Relaxed structures: FrRb2Br3

One point defect at a time was put into FrRb2Br3: Br vacancy (next to 3 Fr and 3 Rb); Fr-on-Rb antisite; Fr vacancy. The perfect cell has 24 atoms. Its lattice was held, and the atoms relaxed.

FrRb2Br3 (P-3m1), relaxed in r2SCAN (our DFT code):
{"group": "P-3m1", "cell": {"a": 5.006, "c": 12.386}, "sites": [["Br", "1b", 0, 0, 0.5], ["Br", "2d", "1/3", "2/3", 0.8141], ["Fr", "1a", 0, 0, 0], ["Rb", "2d", "1/3", "2/3", 0.3426]]}

FrRb2Br3 (P-3m1), relaxed in LDA (our DFT code):
{"group": "P-3m1", "cell": {"a": 4.816, "c": 11.908}, "sites": [["Br", "1b", 0, 0, 0.5], ["Br", "2d", "1/3", "2/3", 0.8135], ["Fr", "1a", 0, 0, 0], ["Rb", "2d", "1/3", "2/3", 0.343]]}

FrRb2Br3 (P-3m1), relaxed in N12 (VASP):
{"group": "P-3m1", "cell": {"a": 5.028, "c": 12.371}, "sites": [["Br", "1b", 0, 0, 0.5], ["Br", "2d", "1/3", "2/3", 0.8149], ["Fr", "1a", 0, 0, 0], ["Rb", "2d", "1/3", "2/3", 0.3424]]}

A neutral Br vacancy (next to 3 Fr and 3 Rb) in FrRb2Br3 (P-3m1), 24-atom cell, spin-polarized, relaxed in r2SCAN (our DFT code):
{"group": "P3m1", "cell": {"a": 10.012, "c": 12.386}, "sites": [["Br", "1b", "1/3", "2/3", 0.4994], ["Br", "1c", "2/3", "1/3", 0.1861], ["Br", "3d", 0.0003, 0.5001, 0.8132], ["Br", "3d", 0.1669, 0.3337, 0.1868], ["Br", "3d", 0.3327, 0.1664, 0.5007], ["Fr", "1b", "1/3", "2/3", 0.0003], ["Fr", "3d", 0.3325, 0.1663, 0], ["Rb", "1a", 0, 0, 0.3422], ["Rb", "1c", "2/3", "1/3", 0.6576], ["Rb", "3d", 0.168, 0.336, 0.6565], ["Rb", "3d", 0.5003, 0.0006, 0.3423]]}

A neutral Br vacancy (next to 3 Fr and 3 Rb) in FrRb2Br3 (P-3m1), 24-atom cell, spin-polarized, relaxed in PBEsol (VASP):
{"group": "P3m1", "cell": {"a": 9.888, "c": 12.189}, "sites": [["Br", "1b", "1/3", "2/3", 0.4987], ["Br", "1c", "2/3", "1/3", 0.184], ["Br", "3d", 0.0002, 0.5001, 0.8153], ["Br", "3d", 0.1666, 0.3333, 0.1847], ["Br", "3d", 0.332, 0.166, 0.5016], ["Fr", "1b", "1/3", "2/3", 0.0005], ["Fr", "3d", 0.3332, 0.1666, 0.0007], ["Rb", "1a", 0, 0, 0.3416], ["Rb", "1c", "2/3", "1/3", 0.6583], ["Rb", "3d", 0.169, 0.338, 0.6565], ["Rb", "3d", 0.5004, 0.0008, 0.3415]]}

A neutral Br vacancy (next to 3 Fr and 3 Rb) in FrRb2Br3 (P-3m1), 24-atom cell, spin-polarized, relaxed in LDA (our DFT code):
{"group": "P3m1", "cell": {"a": 9.633, "c": 11.908}, "sites": [["Br", "1b", "1/3", "2/3", 0.4983], ["Br", "1c", "2/3", "1/3", 0.1859], ["Br", "3d", 0.0004, 0.5002, 0.8127], ["Br", "3d", 0.1666, 0.3333, 0.1874], ["Br", "3d", 0.332, 0.166, 0.5015], ["Fr", "1b", "1/3", "2/3", 0.0008], ["Fr", "3d", 0.3324, 0.1662, 0.0003], ["Rb", "1a", 0, 0, 0.3427], ["Rb", "1c", "2/3", "1/3", 0.6572], ["Rb", "3d", 0.1691, 0.3381, 0.6552], ["Rb", "3d", 0.5006, 0.0012, 0.3425]]}

A neutral Br vacancy (next to 3 Fr and 3 Rb) in FrRb2Br3 (P-3m1), 24-atom cell, spin-polarized, relaxed in N12 (VASP) (doubtful):
{"group": "P3m1", "cell": {"a": 10.057, "c": 12.371}, "sites": [["Br", "1b", "1/3", "2/3", 0.4984], ["Br", "1c", "2/3", "1/3", 0.1861], ["Br", "3d", 0.0006, 0.5003, 0.8144], ["Br", "3d", 0.1665, 0.3331, 0.1859], ["Br", "3d", 0.3318, 0.1659, 0.5015], ["Fr", "1b", "1/3", "2/3", 0.0009], ["Fr", "3d", 0.3344, 0.1672, 0.0019], ["Rb", "1a", 0, 0, 0.3419], ["Rb", "1c", "2/3", "1/3", 0.6583], ["Rb", "3d", 0.1709, 0.3418, 0.6543], ["Rb", "3d", 0.5005, 0.001, 0.3416]]}

A neutral Fr-on-Rb antisite in FrRb2Br3 (P-3m1), 24-atom cell, relaxed in r2SCAN (our DFT code):
{"group": "P3m1", "cell": {"a": 10.012, "c": 12.386}, "sites": [["Br", "1a", 0, 0, 0.8141], ["Br", "1b", "1/3", "2/3", 0.5002], ["Br", "1c", "2/3", "1/3", 0.1863], ["Br", "3d", 0.1732, 0.3464, 0.1796], ["Br", "3d", 0.3444, 0.1722, 0.5064], ["Br", "3d", 0.5004, 0.0009, 0.8138], ["Fr", "1a", 0, 0, 0.342], ["Fr", "1b", "1/3", "2/3", 0.9924], ["Fr", "3d", 0.3342, 0.1671, 0.9994], ["Rb", "1c", "2/3", "1/3", 0.6633], ["Rb", "3d", 0.1671, 0.3342, 0.6585], ["Rb", "3d", 0.5001, 0.0001, 0.3429]]}

A neutral Fr-on-Rb antisite in FrRb2Br3 (P-3m1), 24-atom cell, relaxed in PBEsol (VASP):
{"group": "P3m1", "cell": {"a": 9.888, "c": 12.189}, "sites": [["Br", "1a", 0, 0, 0.8158], ["Br", "1b", "1/3", "2/3", 0.4999], ["Br", "1c", "2/3", "1/3", 0.1841], ["Br", "3d", 0.1724, 0.3448, 0.1784], ["Br", "3d", 0.3436, 0.1718, 0.506], ["Br", "3d", 0.5004, 0.0007, 0.8158], ["Fr", "1a", 0, 0, 0.3417], ["Fr", "1b", "1/3", "2/3", 0.9934], ["Fr", "3d", 0.3341, 0.167, 0.9992], ["Rb", "1c", "2/3", "1/3", 0.6637], ["Rb", "3d", 0.1671, 0.3343, 0.6591], ["Rb", "3d", 0.5001, 0.0002, 0.3421]]}

A neutral Fr-on-Rb antisite in FrRb2Br3 (P-3m1), 24-atom cell, relaxed in LDA (our DFT code):
{"group": "P3m1", "cell": {"a": 9.633, "c": 11.908}, "sites": [["Br", "1a", 0, 0, 0.8137], ["Br", "1b", "1/3", "2/3", 0.5004], ["Br", "1c", "2/3", "1/3", 0.1871], ["Br", "3d", 0.1738, 0.3476, 0.1799], ["Br", "3d", 0.3447, 0.1724, 0.5066], ["Br", "3d", 0.5006, 0.0012, 0.813], ["Fr", "1a", 0, 0, 0.342], ["Fr", "1b", "1/3", "2/3", 0.9911], ["Fr", "3d", 0.3343, 0.1671, 0.9995], ["Rb", "1c", "2/3", "1/3", 0.6635], ["Rb", "3d", 0.167, 0.3341, 0.658], ["Rb", "3d", 0.5, 0.0001, 0.3435]]}

A neutral Fr-on-Rb antisite in FrRb2Br3 (P-3m1), 24-atom cell, relaxed in N12 (VASP):
{"group": "P3m1", "cell": {"a": 10.057, "c": 12.371}, "sites": [["Br", "1a", 0, 0, 0.8149], ["Br", "1b", "1/3", "2/3", 0.5002], ["Br", "1c", "2/3", "1/3", 0.185], ["Br", "3d", 0.1723, 0.3446, 0.1787], ["Br", "3d", 0.3428, 0.1714, 0.5067], ["Br", "3d", 0.5003, 0.0005, 0.8148], ["Fr", "1a", 0, 0, 0.3417], ["Fr", "1b", "1/3", "2/3", 0.9934], ["Fr", "3d", 0.3343, 0.1671, 0.9989], ["Rb", "1c", "2/3", "1/3", 0.6628], ["Rb", "3d", 0.1672, 0.3344, 0.659], ["Rb", "3d", 0.5001, 0.0001, 0.3426]]}

A neutral Fr vacancy in FrRb2Br3 (P-3m1), 24-atom cell, spin-polarized, relaxed in r2SCAN (our DFT code):
{"group": "P-3m1", "cell": {"a": 10.012, "c": 12.386}, "sites": [["Br", "1b", 0, 0, 0.5], ["Br", "2d", "1/3", "2/3", 0.1881], ["Br", "3f", 0, 0.5, 0.5], ["Br", "6i", 0.1733, 0.3466, 0.8065], ["Fr", "3e", 0, 0.5, 0], ["Rb", "2d", "1/3", "2/3", 0.6495], ["Rb", "6i", 0.165, 0.33, 0.3385]]}

A neutral Fr vacancy in FrRb2Br3 (P-3m1), 24-atom cell, spin-polarized, relaxed in PBEsol (VASP):
{"group": "P-3m1", "cell": {"a": 9.888, "c": 12.189}, "sites": [["Br", "1b", 0, 0, 0.5], ["Br", "2d", "1/3", "2/3", 0.1861], ["Br", "3f", 0, 0.5, 0.5], ["Br", "6i", 0.1739, 0.3477, 0.8081], ["Fr", "3e", 0, 0.5, 0], ["Rb", "2d", "1/3", "2/3", 0.6514], ["Rb", "6i", 0.1652, 0.3303, 0.338]]}

A neutral Fr vacancy in FrRb2Br3 (P-3m1), 24-atom cell, spin-polarized, relaxed in LDA (our DFT code):
{"group": "P-3m1", "cell": {"a": 9.633, "c": 11.908}, "sites": [["Br", "1b", 0, 0, 0.5], ["Br", "2d", "1/3", "2/3", 0.1882], ["Br", "3f", 0, 0.5, 0.5], ["Br", "6i", 0.1732, 0.3464, 0.8076], ["Fr", "3e", 0, 0.5, 0], ["Rb", "2d", "1/3", "2/3", 0.6498], ["Rb", "6i", 0.165, 0.3299, 0.3386]]}

A neutral Fr vacancy in FrRb2Br3 (P-3m1), 24-atom cell, spin-polarized, relaxed in N12 (VASP):
{"group": "P-3m1", "cell": {"a": 10.057, "c": 12.371}, "sites": [["Br", "1b", 0, 0, 0.5], ["Br", "2d", "1/3", "2/3", 0.1861], ["Br", "3f", 0, 0.5, 0.5], ["Br", "6i", 0.1749, 0.3497, 0.8057], ["Fr", "3e", 0, 0.5, 0], ["Rb", "2d", "1/3", "2/3", 0.6487], ["Rb", "6i", 0.1648, 0.3297, 0.3375]]}
